Relaxed surfaces of IrBa5O8 (P-1)

Miller indices refer to the conventional cell with roughly a = 6.5 Å, b = 6.1 Å, c = 7.3 Å, alpha = 64.7°, beta = 90.4°, gamma = 90.2°. A slab's termination, or an adsorbate's site, needn't be the most stable one. Unless it was free, the lattice is the bulk crystal's, which may come from another functional.

A (001) slab (20 Ba, 4 Ir and 32 O atoms), relaxed in r2SCAN:
56
Lattice="8.8567 0 0 0.5924 8.8677 0 0 0 27.3674" pbc="T T F"
O 4.598 0.922 7.878
O 0.49 5.266 7.926
Ba 2.714 2.294 8.358
Ba 6.568 2.257 8.415
Ba 2.469 6.606 8.436
Ba 7.527 6.711 8.355
O 4.505 4.173 8.484
O 9.297 8.58 8.468
O 1.97 0.041 10.129
O 6.651 4.502 10.111
O 8.78 1.863 10.174
O 4.589 6.297 10.203
Ba 5.119 8.749 10.252
Ba 0.349 4.323 10.362
Ir 4.738 4.398 10.39
Ir 0.643 8.831 10.372
O 4.852 2.454 10.583
O 2.827 4.254 10.599
O 0.727 6.888 10.583
O 7.585 8.701 10.559
O 0.273 0.204 12.318
Ba 2.433 1.968 12.27
O 4.952 4.605 12.335
Ba 7.065 6.434 12.308
Ba 2.807 6.746 12.344
Ba 6.906 2.245 12.355
O 8.468 4.15 12.798
O 4.516 8.579 12.759
O 2.915 2.402 14.619
O 7.782 6.848 14.584
Ba 4.6 4.253 15.032
O 2.465 6.379 15.043
Ba 9.365 8.742 15.021
Ba 4.397 0.142 15.108
O 6.55 1.919 15.064
Ba 0.345 4.566 15.069
O 8.688 2.315 16.81
O 6.668 4.099 16.796
O 4.581 6.73 16.789
O 2.558 8.533 16.801
Ir 6.775 2.158 17.004
Ir 2.671 6.589 16.994
Ba 7.059 6.671 17.026
Ba 2.3 2.234 17.119
O 6.93 0.259 17.197
O 2.814 4.689 17.181
O 4.858 2.056 17.26
O 0.757 6.486 17.264
O 6.984 2.408 18.91
Ba 4.958 4.373 18.946
O 2.899 6.813 18.899
Ba 8.76 4.275 19.016
Ba 0.829 8.734 18.966
Ba 4.679 8.697 19.032
O 2.208 1.201 19.501
O 6.932 5.721 19.455

A (001) slab (20 Ba, 4 Ir and 32 O atoms), relaxed in r2SCAN:
56
Lattice="8.8567 0 0 0.5924 8.8677 0 0 0 27.3674" pbc="T T F"
O 4.604 0.878 6.646
O 0.475 5.31 6.646
Ba 2.749 2.292 7.095
Ba 7.48 6.726 7.093
Ba 6.573 2.232 7.159
O 4.53 4.161 7.214
Ba 2.445 6.664 7.159
O 9.26 8.596 7.212
O 6.662 4.532 8.85
O 1.94 0.098 8.85
O 8.698 1.867 8.927
O 4.562 6.3 8.93
Ba 0.367 4.322 9.047
Ba 5.092 8.754 9.045
Ir 4.749 4.402 9.12
Ir 0.618 8.837 9.118
O 4.881 2.461 9.323
O 2.839 4.225 9.327
O 0.749 6.896 9.322
O 7.565 8.661 9.323
Ba 2.388 1.981 11.035
Ba 7.111 6.418 11.035
O 0.246 0.196 11.064
Ba 6.925 2.275 11.1
O 4.97 4.628 11.065
Ba 2.793 6.709 11.099
O 8.558 4.153 11.519
O 4.429 8.585 11.519
O 7.712 6.839 13.348
O 2.987 2.4 13.35
Ba 4.435 0.138 13.834
O 6.575 1.927 13.801
Ba 4.619 4.279 13.769
Ba 9.158 4.571 13.833
O 2.443 6.359 13.804
Ba 9.346 8.715 13.768
O 8.707 2.33 15.538
O 6.665 4.094 15.544
O 4.572 6.76 15.545
O 2.531 8.525 15.547
Ir 6.797 2.153 15.746
Ir 2.662 6.585 15.749
Ba 2.323 2.231 15.824
Ba 7.045 6.669 15.819
O 6.983 0.255 15.937
O 2.846 4.686 15.939
O 4.884 2.023 16.018
O 0.748 6.456 16.017
O 7.016 2.394 17.652
Ba 4.972 4.324 17.708
O 2.877 6.824 17.655
Ba 0.837 8.757 17.71
Ba 8.795 4.267 17.772
Ba 4.66 8.692 17.775
O 2.215 1.241 18.223
O 6.939 5.68 18.221

A (001) slab with H added as an adsorbate (20 Ba, 1 H, 4 Ir and 32 O atoms, net moment 1 μB), relaxed in r2SCAN with the first 20 atoms held:
57
Lattice="8.8567 0 0 0.5924 8.8677 0 0 0 27.3674" pbc="T T F"
O 4.604 0.878 6.646
O 0.475 5.31 6.646
Ba 2.749 2.292 7.095
Ba 7.48 6.726 7.093
Ba 6.573 2.232 7.159
O 4.53 4.161 7.214
Ba 2.445 6.664 7.159
O 9.26 8.596 7.212
O 6.662 4.532 8.85
O 1.94 0.098 8.85
O 8.698 1.867 8.927
O 4.562 6.3 8.93
Ba 0.367 4.322 9.047
Ba 5.092 8.754 9.045
Ir 4.749 4.402 9.12
Ir 0.618 8.837 9.118
O 4.881 2.461 9.323
O 2.839 4.225 9.327
O 0.749 6.896 9.322
O 7.565 8.661 9.323
Ba 2.399 1.982 11.019
Ba 7.095 6.415 11.045
O 0.242 0.189 11.067
Ba 6.918 2.276 11.098
O 4.975 4.635 11.063
Ba 2.794 6.703 11.098
O 8.556 4.161 11.527
O 4.453 8.562 11.513
O 3.041 2.447 13.292
O 7.679 6.757 13.402
Ba 4.389 0.102 13.842
O 6.554 1.927 13.787
Ba 4.609 4.333 13.779
Ba 9.144 4.6 13.83
O 2.467 6.388 13.77
Ba 9.34 8.658 13.772
O 2.559 8.634 15.521
O 8.667 2.228 15.56
O 6.675 4.052 15.578
Ir 6.751 2.107 15.713
Ba 2.296 2.307 15.71
Ir 2.655 6.635 15.724
O 4.552 6.799 15.672
O 6.866 0.205 15.881
Ba 7.041 6.613 15.921
O 4.837 2.036 15.988
O 2.83 4.701 16.03
O 0.772 6.539 16.041
Ba 0.203 0.076 17.605
Ba 4.052 0.019 17.722
O 6.962 2.266 17.657
Ba 4.988 4.192 17.733
Ba 8.76 4.097 17.78
O 2.82 6.912 17.848
O 2.203 1.424 18.2
H 2.51 6.059 18.167
O 6.958 5.523 18.276

A (001) slab with H added as an adsorbate (20 Ba, 1 H, 4 Ir and 32 O atoms, net moment 1 μB), relaxed in r2SCAN with the first 20 atoms held:
57
Lattice="8.8567 0 0 0.5924 8.8677 0 0 0 27.3674" pbc="T T F"
O 4.604 0.878 6.646
O 0.475 5.31 6.646
Ba 2.749 2.292 7.095
Ba 7.48 6.726 7.093
Ba 6.573 2.232 7.159
O 4.53 4.161 7.214
Ba 2.445 6.664 7.159
O 9.26 8.596 7.212
O 6.662 4.532 8.85
O 1.94 0.098 8.85
O 8.698 1.867 8.927
O 4.562 6.3 8.93
Ba 0.367 4.322 9.047
Ba 5.092 8.754 9.045
Ir 4.749 4.402 9.12
Ir 0.618 8.837 9.118
O 4.881 2.461 9.323
O 2.839 4.225 9.327
O 0.749 6.896 9.322
O 7.565 8.661 9.323
Ba 7.096 6.395 11.01
O 0.238 0.192 11.066
Ba 2.394 2.003 11.063
Ba 6.927 2.249 11.102
O 4.976 4.62 11.065
Ba 2.806 6.742 11.098
O 8.463 4.22 11.519
O 4.421 8.706 11.52
O 2.477 3.02 13.296
O 7.411 6.937 13.396
Ba 4.608 4.288 13.72
O 2.588 6.349 13.697
O 6.593 1.697 13.829
Ba 0.439 4.616 13.758
Ba 5.213 8.591 13.831
Ba 9.288 8.644 13.762
O 3.032 8.523 15.37
O 6.971 3.831 15.582
Ba 2.192 2.163 15.663
O 4.546 6.163 15.718
Ir 2.686 6.643 15.732
O 8.545 1.635 15.833
Ir 6.629 1.933 15.773
O 4.717 2.266 15.776
O 0.8 6.935 15.769
Ba 7.129 6.407 15.986
O 6.313 0.062 16.067
O 2.183 4.722 16.516
H 2.194 5.217 17.372
O 6.612 2.146 17.726
Ba 4.891 4.212 17.741
O 2.783 6.928 17.714
Ba 4.575 8.817 17.727
Ba 0.778 8.657 17.792
Ba 8.613 3.649 17.981
O 2.009 1.366 18.163
O 6.947 5.349 18.308

A (001) slab with H added as an adsorbate (20 Ba, 1 H, 4 Ir and 32 O atoms, net moment 1 μB), relaxed in r2SCAN with the first 20 atoms held:
57
Lattice="8.8567 0 0 0.5924 8.8677 0 0 0 27.3674" pbc="T T F"
O 4.604 0.878 6.646
O 0.475 5.31 6.646
Ba 2.749 2.292 7.095
Ba 7.48 6.726 7.093
Ba 6.573 2.232 7.159
O 4.53 4.161 7.214
Ba 2.445 6.664 7.159
O 9.26 8.596 7.212
O 6.662 4.532 8.85
O 1.94 0.098 8.85
O 8.698 1.867 8.927
O 4.562 6.3 8.93
Ba 0.367 4.322 9.047
Ba 5.092 8.754 9.045
Ir 4.749 4.402 9.12
Ir 0.618 8.837 9.118
O 4.881 2.461 9.323
O 2.839 4.225 9.327
O 0.749 6.896 9.322
O 7.565 8.661 9.323
Ba 2.369 1.989 11.017
O 0.231 0.196 11.069
Ba 6.914 2.271 11.097
O 4.983 4.623 11.066
Ba 7.123 6.396 11.077
Ba 2.797 6.73 11.108
O 8.553 4.143 11.529
O 4.441 8.637 11.5
O 2.843 2.439 13.357
O 7.795 6.73 13.431
O 2.31 6.49 13.689
Ba 9.348 8.674 13.735
Ba 4.364 0.152 13.838
O 6.473 1.987 13.835
Ba 4.61 4.256 13.751
Ba 0.381 4.576 13.814
O 4.579 6.773 15.245
O 8.566 2.242 15.692
O 6.527 4.006 15.737
Ir 2.715 6.598 15.69
O 2.442 8.504 15.669
O 6.836 0.16 15.827
Ir 6.636 2.071 15.787
Ba 2.193 2.272 15.818
O 2.843 4.705 15.752
Ba 6.975 6.567 15.878
O 4.728 1.945 16.02
O 0.759 6.324 16.551
H 1.305 6.268 17.373
Ba 8.861 0.125 17.713
O 6.816 2.103 17.741
O 3.075 6.647 17.667
Ba 4.646 4.385 17.777
Ba 4.501 8.744 17.816
Ba 8.407 4.034 17.977
O 2.027 1.35 18.259
O 6.672 5.601 18.308

A (001) slab with H added as an adsorbate (20 Ba, 1 H, 4 Ir and 32 O atoms, net moment 1 μB), relaxed in r2SCAN with the first 20 atoms held:
57
Lattice="8.8567 0 0 0.5924 8.8677 0 0 0 27.3674" pbc="T T F"
O 4.604 0.878 6.646
O 0.475 5.31 6.646
Ba 2.749 2.292 7.095
Ba 7.48 6.726 7.093
Ba 6.573 2.232 7.159
O 4.53 4.161 7.214
Ba 2.445 6.664 7.159
O 9.26 8.596 7.212
O 6.662 4.532 8.85
O 1.94 0.098 8.85
O 8.698 1.867 8.927
O 4.562 6.3 8.93
Ba 0.367 4.322 9.047
Ba 5.092 8.754 9.045
Ir 4.749 4.402 9.12
Ir 0.618 8.837 9.118
O 4.881 2.461 9.323
O 2.839 4.225 9.327
O 0.749 6.896 9.322
O 7.565 8.661 9.323
Ba 2.424 1.956 10.981
Ba 7.054 6.454 11.025
O 0.229 0.19 11.072
Ba 6.925 2.289 11.097
O 4.992 4.642 11.054
Ba 2.793 6.674 11.129
O 4.5 8.46 11.505
O 8.507 4.214 11.55
O 3.268 2.41 13.146
O 7.469 6.845 13.447
Ba 4.81 4.291 13.73
Ba 4.542 0.064 13.824
O 6.571 2.027 13.842
O 2.383 6.326 13.846
Ba 9.216 8.678 13.839
Ba 8.984 4.7 13.881
Ba 2.255 2.294 15.39
O 2.793 8.568 15.449
O 8.672 2.063 15.634
O 4.509 6.379 15.642
O 6.838 4.161 15.711
Ir 6.695 2.151 15.79
Ir 2.595 6.63 15.774
O 6.576 0.191 15.944
O 0.676 6.855 15.926
O 4.702 2.263 15.986
Ba 6.994 6.651 16.04
O 2.364 4.735 16.134
Ba 4.724 4.326 17.535
Ba 0.1 0.129 17.563
Ba 3.876 0.213 17.639
O 2.811 7.028 17.643
O 6.892 2.271 17.701
Ba 8.949 3.889 17.677
O 1.972 1.747 18.038
O 6.962 5.646 18.585
H 6.959 5.879 19.517

A (001) slab (20 Ba, 4 Ir and 32 O atoms), relaxed in r2SCAN with the first 20 atoms held:
56
Lattice="8.8567 0 0 0.5924 8.8677 0 0 0 27.3674" pbc="T T F"
O 4.604 0.878 6.646
O 0.475 5.31 6.646
Ba 2.749 2.292 7.095
Ba 7.48 6.726 7.093
Ba 6.573 2.232 7.159
O 4.53 4.161 7.214
Ba 2.445 6.664 7.159
O 9.26 8.596 7.212
O 6.662 4.532 8.85
O 1.94 0.098 8.85
O 8.698 1.867 8.927
O 4.562 6.3 8.93
Ba 0.367 4.322 9.047
Ba 5.092 8.754 9.045
Ir 4.749 4.402 9.12
Ir 0.618 8.837 9.118
O 4.881 2.461 9.323
O 2.839 4.225 9.327
O 0.749 6.896 9.322
O 7.565 8.661 9.323
Ba 2.375 1.99 11.023
Ba 7.1 6.422 11.021
O 0.246 0.195 11.064
Ba 6.927 2.268 11.104
O 4.97 4.627 11.066
Ba 2.795 6.705 11.105
O 8.561 4.142 11.52
O 4.428 8.581 11.52
O 2.961 2.425 13.333
O 7.692 6.853 13.329
Ba 4.407 0.18 13.836
O 6.512 1.968 13.819
Ba 4.647 4.25 13.773
Ba 9.135 4.608 13.834
O 2.381 6.406 13.816
Ba 9.382 8.68 13.771
O 6.96 4.11 15.528
O 2.836 8.544 15.53
O 8.619 1.92 15.608
O 4.488 6.352 15.612
Ir 6.712 2.188 15.771
Ba 2.247 2.274 15.802
Ir 2.579 6.623 15.771
Ba 6.973 6.71 15.787
O 0.671 6.904 15.946
O 6.437 0.314 16.038
O 4.802 2.462 15.95
O 2.294 4.75 16.032
Ba 0.078 0.071 17.702
O 6.948 2.429 17.672
Ba 4.814 4.5 17.701
O 2.81 6.859 17.67
Ba 8.687 4.336 17.773
Ba 4.555 8.753 17.776
O 2.108 1.326 18.208
O 6.833 5.775 18.202
